Relaxed surfaces of Zr3C2Te (R-3m)

Miller indices refer to the conventional cell with roughly a = 3.4 Å, c = 62.4 Å. A slab's termination, or an adsorbate's site, needn't be the most stable one. Unless it was free, the lattice is the bulk crystal's, which may come from another functional.

A (0001) slab (4 C, 2 Te and 6 Zr atoms), relaxed in r2SCAN:
12
Lattice="3.3993 0 0 -1.6996 2.9438 0 0 0 32.6641" pbc="T T F"
Te 0 0 7.503
Zr 1.7 0.981 9.75
C 0 1.963 10.912
Zr 0 0 12.323
C 1.7 0.981 13.713
Zr 0 1.963 14.886
Zr 1.7 0.981 17.778
C 0 1.963 18.951
Zr 0 0 20.341
C 1.7 0.981 21.752
Zr 0 1.963 22.914
Te 0 0 25.161

A (0 1 -1 11) slab (16 C, 8 Te and 24 Zr atoms), relaxed in r2SCAN with the first 22 atoms held:
48
Lattice="3.3993 0 0 1.6996 24.0644 0 0 0 25.0678" pbc="T T F"
C 1.7 10.279 10.482
Zr 3.399 8.595 10.734
C 1.7 6.897 10.981
Zr 1.7 20.265 11.102
Te 1.7 2.966 11.203
Te 3.399 22.715 11.233
Zr 3.399 5.416 11.335
C 3.399 18.783 11.456
Zr 1.7 17.086 11.702
C 3.399 15.402 11.955
Zr 1.7 13.913 12.306
Zr 1.7 10.447 12.762
C 3.399 8.958 13.113
Zr 1.7 7.274 13.366
C 3.399 5.577 13.612
Zr 3.399 18.945 13.733
Te 3.399 1.646 13.834
Te 1.7 21.394 13.864
Zr 1.7 4.095 13.966
C 1.7 17.463 14.087
Zr 3.399 15.766 14.333
C 1.7 14.082 14.586
Te 1.7 23.195 6.837
Zr 1.7 12.912 7.662
C 3.399 11.546 7.83
Te 3.399 4.509 8.176
Zr 1.7 9.891 8.272
C 3.399 8.287 8.417
Zr 3.399 21.521 8.503
Zr 1.7 6.819 8.69
C 1.7 20.056 8.889
Zr 3.399 18.378 9.204
C 1.7 16.726 9.36
Zr 3.399 15.269 9.656
Zr 3.399 11.825 10.162
Zr 3.399 12.535 14.905
Zr 3.399 9.091 15.412
C 1.7 7.635 15.707
Zr 3.399 5.983 15.864
C 1.7 4.304 16.178
Zr 1.7 17.542 16.378
Zr 3.399 2.84 16.565
C 3.399 16.073 16.65
Zr 1.7 14.47 16.795
Te 3.399 19.852 16.891
C 3.399 12.814 17.238
Zr 1.7 11.448 17.406
Te 1.7 1.165 18.23
